Relaxed structures: R-3m PtCoO2(0001) on P63/mmc Ti(0001)

1 cell of PtCoO2(0001) on 1 of Ti(0001), with [11-20] along [11-20]; the film is strained by +4.1% and +4.1% in the plane and −1.4% along its normal. The learned potential PET-MAD placed the film on the substrate, for up to three pairs of terminations. DFT then relaxed up to 6 Å on each side of the interface, with the rest of the substrate held and the rest of the film rigid, and the same atoms of each slab alone.

The interface (2 Co, 4 O, 2 Pt and 5 Ti atoms), relaxed in r2SCAN+rVV10:
13
Lattice="2.93 0 0 -1.465 2.5375 0 0 0 34.56" pbc="T T F"
Ti 1.456 0.847 6.844
Ti 0 1.69 9.015
Ti 1.465 0.846 11.374
Ti 0.005 1.682 13.702
Ti 1.476 0.826 16.002
Pt 1.478 2.511 17.965
O 1.467 2.507 20.138
Co 0.002 1.661 21.056
O 1.467 0.815 21.977
Pt 1.468 0.814 23.974
O 1.467 0.814 25.945
Co 1.467 2.508 26.897
O 0.004 1.663 27.724

The strained slab of R-3m PtCoO2(0001) alone (2 Co, 4 O and 2 Pt atoms), relaxed in r2SCAN+rVV10:
8
Lattice="2.93 0 0 -1.465 2.5375 0 0 0 23.04" pbc="T T F"
Pt 1.454 2.507 6.731
O 1.465 2.499 8.738
Co 0.001 1.653 9.659
O 1.465 0.807 10.583
Pt 1.466 0.809 12.584
O 1.465 0.81 14.555
Co 1.466 2.504 15.506
O 0.002 1.659 16.334

The interface (2 Co, 4 O, 2 Pt and 5 Ti atoms), relaxed in r2SCAN+rVV10:
13
Lattice="2.93 0 0 -1.465 2.5375 0 0 0 33.6" pbc="T T F"
Ti 1.456 0.847 6.606
Ti 0 1.69 8.777
Ti 1.465 0.846 11.136
Ti 0.005 1.692 13.453
Ti 1.477 0.844 15.706
O -1.446 2.531 17.029
Co 1.488 0.836 18.277
O 0.023 1.681 19.143
Pt 0.024 1.68 21.138
O 0.029 1.679 23.125
Co -1.436 2.524 24.047
O 1.493 0.833 24.948
Pt 1.48 0.842 26.996

The strained slab of R-3m PtCoO2(0001) alone (2 Co, 4 O and 2 Pt atoms), relaxed in r2SCAN+rVV10:
8
Lattice="2.93 0 0 -1.465 2.5375 0 0 0 23.04" pbc="T T F"
O -1.417 2.52 6.69
Co 1.513 0.828 7.534
O 0.047 1.674 8.484
Pt 0.046 1.675 10.461
O 0.046 1.674 12.462
Co -1.419 2.518 13.384
O 1.511 0.828 14.286
Pt 1.498 0.837 16.333
